Relaxed crystal structures

K4Pb3O8 (R-3m), relaxed in r2SCAN:
{"group": "R-3m", "cell": {"a": 6.838, "c": 19.762}, "sites": [["K", "3a", 0, 0, 0], ["K", "3b", 0, 0, 0.5], ["K", "6c", 0, 0, 0.3549], ["Pb", "9d", 0.5, 0, 0.5], ["O", "6c", 0, 0, 0.2262], ["O", "18h", 0.1468, 0.8532, 0.107]]}

K2In2SnO6 (Cmcm), relaxed in r2SCAN:
{"group": "Cmcm", "cell": {"a": 9.678, "b": 5.621, "c": 12.533}, "sites": [["K", "8g", 0.1699, 0.1705, 0.25], ["Sn", "4a", 0, 0, 0], ["In", "8e", 0.3347, 0, 0], ["O", "8f", 0, 0.3162, 0.0874], ["O", "16h", 0.3385, 0.3422, 0.0877]]}
